Relaxed structures: P63/mcm Y5Si3(10-10) on Fm-3m VN(100)

2 cells of Y5Si3(10-10) on 12 of VN(100), with [1-210] along [010]; the film is strained by −2.8% and −3.6% in the plane and +1.6% along its normal. The learned potential PET-MAD placed the film on the substrate, for up to three pairs of terminations. DFT then relaxed up to 6 Å on each side of the interface, with the rest of the substrate held and the rest of the film rigid, and the same atoms of each slab alone.

The strained slab of P63/mcm Y5Si3(10-10) alone (24 Si and 40 Y atoms), relaxed in r2SCAN+rVV10:
64
Lattice="-5.7975 5.7975 0 -8.6962 -8.6962 0 0 0 26.88" pbc="T T F"
Y -6.303 -4.829 6.915
Y -7.222 -0.476 6.915
Y -11.312 -4.42 6.956
Y -2.209 -0.884 6.955
Si -9.883 -6.831 7.186
Si -8.511 -3.099 7.184
Si -5.012 -2.205 7.184
Si -3.634 1.528 7.183
Y -13.728 -2.295 8.799
Y -10.079 -1.574 8.845
Y -9.24 2.067 8.844
Y -5.59 2.788 8.797
Y -8.947 -4.85 9.464
Y -4.572 -0.456 9.465
Y -6.761 -2.652 9.616
Si -6.108 -5.498 9.828
Si -11.81 -4.093 9.833
Si -1.71 -1.212 9.831
Si -7.412 0.195 9.828
Y -2.412 1.696 9.807
Si -4.51 -2.683 11.545
Si -9.013 -2.622 11.545
Si -8.826 -7.023 11.556
Si -4.696 1.718 11.556
Y -11.834 -1.927 11.952
Y -9.659 0.247 11.956
Y -7.486 2.421 11.952
Y -5.311 4.595 11.956
Y -10.733 -5.203 12.624
Y -7.135 -4.448 12.624
Y -6.385 -0.855 12.624
Y -2.787 -0.1 12.624
Y -8.61 -7.321 14.437
Si -12.297 -3.625 14.437
Y -4.262 -2.973 14.437
Y -9.258 -2.329 14.437
Si -11.367 -0.224 14.437
Si -7.949 0.723 14.437
Y -4.91 2.019 14.437
Si -7.019 4.124 14.437
Y -10.737 -5.201 16.231
Y -7.134 -4.452 16.232
Y -6.388 -0.853 16.231
Y -2.786 -0.104 16.232
Y -11.826 -1.926 16.909
Y -9.659 0.251 16.903
Y -7.478 2.422 16.909
Y -5.31 4.599 16.903
Si -8.886 -7.042 17.339
Si -4.538 -2.694 17.339
Si -8.974 -2.602 17.337
Si -4.626 1.746 17.337
Si -6.062 -5.526 19.033
Si -11.807 -4.131 19.026
Si -1.714 -1.178 19.033
Si -7.458 0.217 19.026
Y -8.937 -4.821 19.316
Y -6.754 -2.655 19.317
Y -4.588 -0.472 19.316
Y -2.406 1.693 19.317
Y -13.671 -2.25 19.914
Y -9.978 -1.59 19.916
Y -9.322 2.099 19.914
Y -5.63 2.758 19.916
